Relaxed crystal structures

Hf2TaC (P-3m1), relaxed in r2SCAN:
{"group": "P-3m1", "cell": {"a": 3.177, "c": 7.68}, "sites": [["Hf", "2d", "1/3", "2/3", 0.3301], ["Ta", "1a", 0, 0, 0], ["C", "1b", 0, 0, 0.5]]}

Hf2TaC (P4/nmm), relaxed in r2SCAN:
{"group": "P4/nmm", "origin": 2, "cell": {"a": 3.314, "c": 11.989}, "sites": [["Ta", "2c", 0.25, 0.25, 0.065], ["Hf", "2c", 0.25, 0.25, 0.7856], ["Hf", "2c", 0.25, 0.25, 0.4086], ["C", "2c", 0.25, 0.25, 0.5973]]}

Hf2TaC (C2221), relaxed in r2SCAN:
{"group": "C222_1", "cell": {"a": 5.554, "b": 9.491, "c": 5.187}, "sites": [["Ta", "4a", 0.3598, 0, 0], ["Hf", "8c", 0.8328, 0.1678, 0.0051], ["C", "4b", 0, 0.3358, 0.25]]}

Hf2TaC (P21/m), relaxed in r2SCAN:
{"group": "P2_1/m", "cell": {"a": 6.562, "b": 3.303, "c": 61.789, "beta": 89.16}, "sites": [["Hf", "2e", 0.3646, 0.75, 0.0187], ["Hf", "2e", 0.8894, 0.75, 0.0181], ["Hf", "2e", 0.1434, 0.25, 0.0549], ["Hf", "2e", 0.6186, 0.25, 0.0554], ["Hf", "2e", 0.3975, 0.75, 0.0916], ["Hf", "2e", 0.8727, 0.75, 0.0922], ["Hf", "2e", 0.1268, 0.25, 0.129], ["Hf", "2e", 0.6516, 0.25, 0.1284], ["Hf", "2e", 0.3802, 0.75, 0.1658], ["Hf", "2e", 0.9053, 0.75, 0.1651], ["Hf", "2e", 0.1601, 0.25, 0.202], ["Hf", "2e", 0.6347, 0.25, 0.2026], ["Hf", "2e", 0.4139, 0.75, 0.2389], ["Hf", "2e", 0.8883, 0.75, 0.2391], ["Hf", "2e", 0.1429, 0.25, 0.2764], ["Hf", "2e", 0.6676, 0.25, 0.2759], ["Hf", "2e", 0.403, 0.75, 0.3129], ["Hf", "2e", 0.9004, 0.75, 0.3122], ["Hf", "2e", 0.145, 0.25, 0.3499], ["Hf", "2e", 0.6466, 0.25, 0.3501], ["Ta", "2e", 0.3912, 0.75, 0.3793], ["Ta", "2e", 0.8928, 0.75, 0.3796], ["Ta", "2e", 0.1384, 0.25, 0.4058], ["Ta", "2e", 0.6381, 0.25, 0.4058], ["Ta", "2e", 0.3846, 0.75, 0.4325], ["Ta", "2e", 0.8844, 0.75, 0.4325], ["Ta", "2e", 0.1307, 0.25, 0.4597], ["Ta", "2e", 0.6306, 0.25, 0.4597], ["Ta", "2e", 0.3769, 0.75, 0.4866], ["Ta", "2e", 0.8769, 0.75, 0.4866], ["C", "2e", 0.1271, 0.25, 0.0184], ["C", "2e", 0.381, 0.75, 0.0552], ["C", "2e", 0.6351, 0.25, 0.0919], ["C", "2e", 0.8891, 0.75, 0.1287], ["C", "2e", 0.1428, 0.25, 0.1656], ["C", "2e", 0.3974, 0.75, 0.2022], ["C", "2e", 0.6512, 0.25, 0.2389], ["C", "2e", 0.9074, 0.75, 0.2756], ["C", "2e", 0.1518, 0.25, 0.313], ["C", "2e", 0.648, 0.25, 0.3135]]}

Hf2TaC (P21/m), relaxed in r2SCAN:
{"group": "P2_1/m", "cell": {"a": 6.641, "b": 3.313, "c": 60.117, "beta": 89.96}, "sites": [["Hf", "2e", 0.362, 0.75, 0.0191], ["Hf", "2e", 0.8918, 0.75, 0.019], ["Hf", "2e", 0.1283, 0.25, 0.0566], ["Hf", "2e", 0.6298, 0.25, 0.0576], ["Hf", "2e", 0.3912, 0.75, 0.0948], ["Hf", "2e", 0.8638, 0.75, 0.095], ["Hf", "2e", 0.127, 0.25, 0.1334], ["Hf", "2e", 0.6268, 0.25, 0.1325], ["Hf", "2e", 0.3633, 0.75, 0.171], ["Hf", "2e", 0.89, 0.75, 0.171], ["Hf", "2e", 0.1267, 0.25, 0.2082], ["Hf", "2e", 0.6266, 0.25, 0.2094], ["Hf", "2e", 0.3905, 0.75, 0.2466], ["Hf", "2e", 0.8621, 0.75, 0.2466], ["Hf", "2e", 0.1262, 0.25, 0.2833], ["Hf", "2e", 0.626, 0.25, 0.2845], ["Ta", "2e", 0.3714, 0.75, 0.314], ["Ta", "2e", 0.8804, 0.75, 0.314], ["Ta", "2e", 0.1258, 0.25, 0.3387], ["Ta", "2e", 0.6259, 0.25, 0.3388], ["Hf", "2e", 0.3759, 0.75, 0.3698], ["Hf", "2e", 0.8755, 0.75, 0.3697], ["Ta", "2e", 0.1255, 0.25, 0.4013], ["Ta", "2e", 0.6255, 0.25, 0.4012], ["Ta", "2e", 0.3755, 0.75, 0.4254], ["Ta", "2e", 0.8753, 0.75, 0.4254], ["Hf", "2e", 0.1252, 0.25, 0.4566], ["Hf", "2e", 0.6252, 0.25, 0.4567], ["Ta", "2e", 0.375, 0.75, 0.4878], ["Ta", "2e", 0.8752, 0.75, 0.4878], ["C", "2e", 0.1292, 0.25, 0.0191], ["C", "2e", 0.3787, 0.75, 0.0563], ["C", "2e", 0.8766, 0.75, 0.057], ["C", "2e", 0.6275, 0.25, 0.0949], ["C", "2e", 0.3767, 0.75, 0.1329], ["C", "2e", 0.8767, 0.75, 0.133], ["C", "2e", 0.1268, 0.25, 0.1709], ["C", "2e", 0.3749, 0.75, 0.2093], ["C", "2e", 0.8782, 0.75, 0.2093], ["C", "2e", 0.6264, 0.25, 0.2469]]}

Hf2TaC (C2), relaxed in r2SCAN:
{"group": "C2", "cell": {"a": 9.31, "b": 9.31, "c": 31.308, "beta": 94.25}, "sites": [["Hf", "4c", 0.1274, 0.1143, 0.0355], ["Hf", "4c", 0.3903, 0.3773, 0.0355], ["Hf", "4c", 0.878, 0.3643, 0.0378], ["Hf", "4c", 0.1409, 0.6273, 0.0379], ["Hf", "4c", 0.8956, 0.1274, 0.1089], ["Hf", "4c", 0.6587, 0.3643, 0.1089], ["Hf", "4c", 0.1463, 0.3773, 0.1113], ["Hf", "4c", 0.9092, 0.6144, 0.1113], ["Hf", "4c", 0.1777, 0.1276, 0.1843], ["Hf", "4c", 0.4142, 0.3641, 0.1844], ["Hf", "4c", 0.927, 0.3774, 0.1824], ["Hf", "4c", 0.1639, 0.6143, 0.1824], ["Hf", "4c", 0.9459, 0.1142, 0.2578], ["Hf", "4c", 0.6825, 0.3775, 0.2578], ["Hf", "4c", 0.1952, 0.3642, 0.2558], ["Hf", "4c", 0.9322, 0.6275, 0.2558], ["Hf", "4c", 0.2016, 0.115, 0.3303], ["Hf", "4c", 0.463, 0.3766, 0.3303], ["Hf", "4c", 0.9541, 0.367, 0.3333], ["Hf", "4c", 0.2119, 0.625, 0.3333], ["Ta", "4c", 0.9743, 0.1211, 0.3973], ["Ta", "4c", 0.724, 0.3713, 0.3975], ["Ta", "4c", 0.2234, 0.3706, 0.3942], ["Ta", "4c", 0.973, 0.6211, 0.3944], ["Ta", "4c", 0.2385, 0.1239, 0.4468], ["Ta", "4c", 0.4834, 0.369, 0.4469], ["Ta", "4c", 0.9897, 0.3735, 0.4461], ["Ta", "4c", 0.2339, 0.6177, 0.4463], ["Ta", "2b", 0, 0.1216, 0.5], ["Ta", "2b", 0, 0.6214, 0.5], ["Ta", "4c", 0.2501, 0.3707, 0.5002], ["C", "4c", 0.8842, 0.1208, 0.0367], ["C", "4c", 0.6341, 0.3708, 0.0367], ["C", "4c", 0.9025, 0.3709, 0.1101], ["C", "4c", 0.1524, 0.6208, 0.1101], ["C", "4c", 0.1707, 0.3709, 0.1836], ["C", "4c", 0.9208, 0.6207, 0.1836], ["C", "4c", 0.189, 0.1208, 0.2567], ["C", "4c", 0.4389, 0.3709, 0.2567], ["C", "4c", 0.9551, 0.1223, 0.3277], ["C", "4c", 0.7082, 0.3695, 0.3278]]}

Hf2TaC (P-1), relaxed in r2SCAN:
{"group": "P-1", "cell": {"a": 6.57, "b": 6.577, "c": 31.178, "alpha": 93.03, "beta": 93.12, "gamma": 90.01}, "sites": [["Hf", "2i", 0.2376, 0.2502, 0.001], ["Hf", "2i", 0.2369, 0.7497, 0.9987], ["Hf", "2i", 0.0198, 0.0313, 0.0727], ["Hf", "2i", 0.5185, 0.0315, 0.0749], ["Hf", "2i", 0.0198, 0.5051, 0.0727], ["Hf", "2i", 0.5185, 0.506, 0.0749], ["Hf", "2i", 0.3015, 0.287, 0.148], ["Hf", "2i", 0.7755, 0.2865, 0.1458], ["Hf", "2i", 0.3007, 0.7871, 0.1482], ["Hf", "2i", 0.7778, 0.7875, 0.1498], ["Hf", "2i", 0.0625, 0.049, 0.2233], ["Hf", "2i", 0.5489, 0.0489, 0.2201], ["Hf", "2i", 0.0625, 0.5628, 0.2232], ["Hf", "2i", 0.5489, 0.5613, 0.2201], ["Hf", "2i", 0.3098, 0.3239, 0.2951], ["Hf", "2i", 0.8268, 0.3249, 0.2996], ["Hf", "2i", 0.3133, 0.8242, 0.2961], ["Hf", "2i", 0.8322, 0.8237, 0.2949], ["Hf", "2i", 0.0906, 0.0906, 0.3664], ["Hf", "2i", 0.0906, 0.5927, 0.3664], ["Ta", "2i", 0.5867, 0.0951, 0.3642], ["Ta", "2i", 0.5873, 0.5875, 0.3643], ["Ta", "2i", 0.365, 0.3556, 0.421], ["Ta", "2i", 0.8411, 0.3547, 0.4191], ["Ta", "2i", 0.3677, 0.855, 0.4202], ["Ta", "2i", 0.8411, 0.8553, 0.4204], ["Ta", "2i", 0.1159, 0.1179, 0.4728], ["Ta", "2i", 0.6193, 0.1185, 0.4729], ["Ta", "2i", 0.1159, 0.6185, 0.4725], ["Ta", "2i", 0.6199, 0.618, 0.4731], ["C", "1a", 0, 0, 0], ["C", "1c", 0, 0.5, 0], ["C", "2i", 0.2697, 0.2684, 0.0735], ["C", "2i", 0.7689, 0.2685, 0.0739], ["C", "2i", 0.5396, 0.0354, 0.1474], ["C", "2i", 0.5396, 0.5383, 0.1474], ["C", "2i", 0.306, 0.8055, 0.2216], ["C", "2i", 0.8048, 0.8055, 0.2217], ["C", "2i", 0.3058, 0.3057, 0.2225], ["C", "2i", 0.0701, 0.075, 0.2945], ["C", "2i", 0.0701, 0.5724, 0.2945]]}

Hf2TaC (C2), relaxed in r2SCAN:
{"group": "C2", "cell": {"a": 9.329, "b": 9.333, "c": 30.743, "beta": 94.35}, "sites": [["Hf", "4c", 0.127, 0.1179, 0.0369], ["Hf", "4c", 0.3914, 0.3825, 0.0368], ["Hf", "4c", 0.8773, 0.368, 0.038], ["Hf", "4c", 0.1417, 0.6325, 0.038], ["Hf", "4c", 0.8965, 0.1317, 0.1117], ["Hf", "4c", 0.6594, 0.3687, 0.1117], ["Hf", "4c", 0.1476, 0.3809, 0.1131], ["Hf", "4c", 0.909, 0.6195, 0.1131], ["Hf", "4c", 0.1713, 0.1245, 0.1879], ["Hf", "4c", 0.4228, 0.376, 0.1879], ["Hf", "4c", 0.9208, 0.3748, 0.1848], ["Hf", "4c", 0.1717, 0.6257, 0.1849], ["Hf", "4c", 0.9462, 0.119, 0.2603], ["Hf", "4c", 0.6841, 0.3815, 0.2603], ["Hf", "4c", 0.1961, 0.3689, 0.26], ["Hf", "4c", 0.9339, 0.6315, 0.26], ["Hf", "4c", 0.2091, 0.1254, 0.3353], ["Hf", "4c", 0.4587, 0.375, 0.3353], ["Hf", "4c", 0.9584, 0.3753, 0.333], ["Hf", "4c", 0.2082, 0.6251, 0.333], ["Ta", "4c", 0.9709, 0.128, 0.3937], ["Ta", "4c", 0.7261, 0.3727, 0.3937], ["Ta", "4c", 0.2207, 0.3778, 0.3937], ["Ta", "4c", 0.976, 0.6226, 0.3937], ["Ta", "4c", 0.2364, 0.1253, 0.4456], ["Ta", "4c", 0.4863, 0.3753, 0.4456], ["Ta", "4c", 0.9863, 0.3752, 0.4454], ["Ta", "4c", 0.2364, 0.6253, 0.4455], ["Ta", "2b", 0, 0.1243, 0.5], ["Ta", "2b", 0, 0.6262, 0.5], ["Ta", "4c", 0.2509, 0.3753, 0.5], ["C", "4c", 0.8837, 0.1257, 0.0369], ["C", "4c", 0.6347, 0.3747, 0.0368], ["C", "4c", 0.9041, 0.3764, 0.1113], ["C", "4c", 0.1516, 0.624, 0.1113], ["C", "4c", 0.1712, 0.3755, 0.186], ["C", "4c", 0.9218, 0.625, 0.186], ["C", "4c", 0.9215, 0.1255, 0.1872], ["C", "4c", 0.6721, 0.375, 0.1872], ["C", "4c", 0.1905, 0.1254, 0.2612], ["C", "4c", 0.4402, 0.3751, 0.2612]]}

Hf2TaC (P4/nmm), relaxed in r2SCAN:
{"group": "P4/nmm", "origin": 2, "cell": {"a": 3.297, "c": 121.882}, "sites": [["Hf", "2c", 0.25, 0.25, 0.0082], ["Hf", "2c", 0.25, 0.25, 0.9725], ["Hf", "2c", 0.25, 0.25, 0.0454], ["Hf", "2c", 0.25, 0.25, 0.9353], ["Hf", "2c", 0.25, 0.25, 0.081], ["Hf", "2c", 0.25, 0.25, 0.8997], ["Hf", "2c", 0.25, 0.25, 0.1183], ["Hf", "2c", 0.25, 0.25, 0.8624], ["Hf", "2c", 0.25, 0.25, 0.1539], ["Hf", "2c", 0.25, 0.25, 0.8268], ["Hf", "2c", 0.25, 0.25, 0.1911], ["Hf", "2c", 0.25, 0.25, 0.7896], ["Hf", "2c", 0.25, 0.25, 0.2268], ["Hf", "2c", 0.25, 0.25, 0.7539], ["Hf", "2c", 0.25, 0.25, 0.264], ["Hf", "2c", 0.25, 0.25, 0.7167], ["Hf", "2c", 0.25, 0.25, 0.2996], ["Hf", "2c", 0.25, 0.25, 0.6811], ["Hf", "2c", 0.25, 0.25, 0.3369], ["Hf", "2c", 0.25, 0.25, 0.6439], ["Ta", "2c", 0.25, 0.25, 0.3711], ["Ta", "2c", 0.25, 0.25, 0.6156], ["Ta", "2c", 0.25, 0.25, 0.3979], ["Ta", "2c", 0.25, 0.25, 0.5884], ["Ta", "2c", 0.25, 0.25, 0.4252], ["Ta", "2c", 0.25, 0.25, 0.5613], ["Ta", "2c", 0.25, 0.25, 0.4524], ["Ta", "2c", 0.25, 0.25, 0.534], ["Ta", "2c", 0.25, 0.25, 0.4796], ["Ta", "2c", 0.25, 0.25, 0.5068], ["C", "2c", 0.25, 0.25, 0.0268], ["C", "2c", 0.25, 0.25, 0.9539], ["C", "2c", 0.25, 0.25, 0.0997], ["C", "2c", 0.25, 0.25, 0.881], ["C", "2c", 0.25, 0.25, 0.1725], ["C", "2c", 0.25, 0.25, 0.8082], ["C", "2c", 0.25, 0.25, 0.2454], ["C", "2c", 0.25, 0.25, 0.7353], ["C", "2c", 0.25, 0.25, 0.3182], ["C", "2c", 0.25, 0.25, 0.6625]]}

Hf2TaC (C2/m), no spin, relaxed in r2SCAN:
{"group": "C2/m", "cell": {"a": 62.102, "b": 3.307, "c": 6.581, "beta": 94.18}, "sites": [["Ta", "2a", 0, 0, 0], ["Ta", "2c", 0, 0, 0.5], ["Ta", "4i", 0.0269, 0.5, 0.2722], ["Ta", "4i", 0.0268, 0.5, 0.7624], ["Ta", "4i", 0.0514, 0, 0.0337], ["Ta", "4i", 0.0531, 0, 0.533], ["Hf", "4i", 0.0837, 0.5, 0.2946], ["Hf", "4i", 0.0847, 0.5, 0.8145], ["Hf", "4i", 0.1217, 0, 0.0552], ["Hf", "4i", 0.1219, 0, 0.5802], ["Hf", "4i", 0.1587, 0.5, 0.3478], ["Hf", "4i", 0.1583, 0.5, 0.821], ["Hf", "4i", 0.1953, 0, 0.1142], ["Hf", "4i", 0.1948, 0, 0.5879], ["Hf", "4i", 0.2315, 0.5, 0.3536], ["Hf", "4i", 0.232, 0.5, 0.8799], ["C", "4i", 0.0865, 0, 0.0555], ["C", "4i", 0.1218, 0.5, 0.8171], ["C", "4i", 0.1583, 0, 0.5846], ["C", "4i", 0.1951, 0.5, 0.3509], ["C", "4i", 0.2317, 0, 0.1169]]}

Hf2TaC (P63/mmc), relaxed in r2SCAN:
{"group": "P6_3/mmc", "cell": {"a": 3.176, "c": 30.521}, "sites": [["Hf", "2a", 0, 0, 0], ["C", "4f", "1/3", "2/3", 0.546], ["Ta", "4f", "1/3", "2/3", 0.0849], ["Hf", "4e", 0, 0, 0.1667], ["Hf", "2c", "1/3", "2/3", 0.25]]}

Hf2TaC (P-3m1), relaxed in r2SCAN:
{"group": "P-3m1", "cell": {"a": 3.178, "c": 61.317}, "sites": [["Hf", "2d", "1/3", "2/3", 0.0206], ["Hf", "2d", "1/3", "2/3", 0.1034], ["Hf", "2d", "1/3", "2/3", 0.1873], ["Hf", "2d", "1/3", "2/3", 0.3546], ["Hf", "2d", "1/3", "2/3", 0.522], ["Hf", "2d", "1/3", "2/3", 0.6894], ["Hf", "2d", "1/3", "2/3", 0.8555], ["Hf", "2d", "1/3", "2/3", 0.9379], ["Ta", "2d", "1/3", "2/3", 0.2689], ["Ta", "2d", "1/3", "2/3", 0.4364], ["Ta", "2d", "1/3", "2/3", 0.6038], ["Ta", "2d", "1/3", "2/3", 0.7711], ["C", "2c", 0, 0, 0.2094], ["C", "2c", 0, 0, 0.2884], ["C", "2c", 0, 0, 0.3768], ["C", "2c", 0, 0, 0.4558]]}
